Relaxed point defects in Y4PoTe5 (F222)

Each is one defect in a periodic cell, named by the atoms that it adds and removes. Nearby atoms may have rearranged, and its site needn't be the most stable one. Unless it was free, the lattice is the bulk crystal's, which may come from another functional.

Y in place of one Po atom (Po5Te30Y25, charge +5), loosely relaxed in r2SCAN+rVV10:
60
Lattice="12.3829 0 0 6.1915 0 -13.0183 6.1915 13.0184 0" pbc="T T T"
Po 12.378 2.018 -12.995
Po 12.403 6.601 -13.002
Te 9.159 0.088 -11.009
Te 9.247 4.262 -10.968
Te 15.615 0.025 -10.913
Te 15.531 4.289 -10.898
Te 15.509 8.658 -10.909
Te 21.627 8.655 -10.893
Y 18.569 8.781 -10.927
Y 12.379 4.351 -10.805
Y 18.595 4.441 -10.697
Y 12.402 12.655 -10.723
Te 6.177 2.112 -8.757
Y 9.325 2.092 -8.65
Te 12.376 2.149 -8.737
Te 12.356 6.472 -8.701
Te 18.581 6.52 -8.669
Te 18.559 10.828 -8.714
Y 21.631 10.803 -8.687
Y 15.398 6.561 -8.648
Te 12.366 10.726 -8.601
Te 9.268 4.327 -6.574
Te 15.484 4.302 -6.576
Te 9.266 8.598 -6.56
Te 15.46 12.946 -6.555
Y 18.584 13.01 -6.59
Te 21.673 13.015 -6.566
Y 12.385 4.287 -6.505
Y 12.349 8.569 -6.469
Te 15.477 8.7 -6.545
Y 18.573 8.69 -6.506
Y 12.361 12.948 -6.457
Y 6.178 4.273 -6.426
Y 9.296 2.149 -4.412
Te 6.194 6.496 -4.383
Y 15.479 6.49 -4.41
Y 9.309 10.799 -4.433
Te 12.385 10.827 -4.373
Te 18.576 10.783 -4.43
Te 6.198 2.112 -4.34
Te 12.387 2.121 -4.347
Te 12.394 6.423 -4.322
Y 18.555 12.825 -2.409
Y 12.389 8.692 -2.284
Te 9.195 13.01 -2.258
Te 9.351 0.008 -2.189
Te 3.117 4.334 -2.199
Te 9.314 4.275 -2.156
Y 6.221 4.357 -2.235
Te 9.32 8.65 -2.231
Te 15.457 8.679 -2.236
Y 3.25 2.128 -0.206
Y 9.127 2.105 -0.076
Po 12.402 6.314 -0.119
Y 9.256 6.538 -0.091
Y 3.168 6.571 -0.085
Po 6.192 10.715 -0.095
Y 9.294 10.82 -0.068
Po 12.382 10.983 -0.095
Y 15.473 10.819 -0.048

Y in place of one Po atom (Po5Te30Y25, charge +4, atomic moments summing to 0.4 μB), loosely relaxed in r2SCAN+rVV10:
60
Lattice="12.3829 0 0 6.1915 0 -13.0183 6.1915 13.0184 0" pbc="T T T"
Po 12.382 2.028 -13.005
Po 12.396 6.599 -13.003
Te 9.201 0.04 -10.944
Te 9.248 4.279 -10.932
Te 15.499 4.295 -10.891
Te 15.514 8.642 -10.902
Te 21.631 8.642 -10.894
Y 18.573 8.744 -10.921
Te 21.727 13.013 -10.893
Y 12.376 4.332 -10.817
Y 18.57 4.298 -10.82
Y 12.371 12.849 -10.84
Te 6.177 2.123 -8.708
Te 12.378 2.149 -8.721
Te 18.576 6.447 -8.725
Te 12.369 6.474 -8.709
Y 15.416 6.54 -8.653
Te 12.379 10.818 -8.685
Te 18.57 10.804 -8.709
Y 21.654 10.809 -8.696
Y 9.328 2.086 -8.645
Te 9.273 4.325 -6.563
Te 15.486 4.293 -6.565
Te 9.29 8.606 -6.558
Y 18.584 12.995 -6.579
Te 21.673 13.017 -6.562
Y 12.383 4.303 -6.508
Y 12.381 8.632 -6.537
Te 15.503 8.696 -6.547
Y 18.601 8.667 -6.518
Te 15.463 12.949 -6.539
Y 12.363 12.957 -6.475
Y 6.184 4.286 -6.429
Y 9.292 2.148 -4.395
Te 12.381 2.125 -4.355
Te 6.19 6.5 -4.371
Te 12.392 6.473 -4.37
Y 15.475 6.484 -4.401
Y 9.304 10.811 -4.424
Te 12.385 10.833 -4.385
Te 18.581 10.792 -4.409
Te 6.196 2.113 -4.34
Y 12.385 8.697 -2.291
Y 18.554 12.874 -2.35
Te 3.111 4.319 -2.182
Y 6.212 4.334 -2.222
Te 9.309 4.277 -2.155
Te 9.314 8.66 -2.222
Te 15.456 8.673 -2.231
Te 9.205 13.007 -2.232
Te 15.53 13.012 -2.191
Y 3.174 2.112 -0.137
Y 9.225 2.092 -0.052
Po 12.394 6.319 -0.138
Y 9.251 6.532 -0.095
Y 3.158 6.556 -0.083
Po 6.186 10.723 -0.074
Po 12.377 10.963 -0.083
Y 9.283 10.827 -0.043
Y 15.47 10.819 -0.041
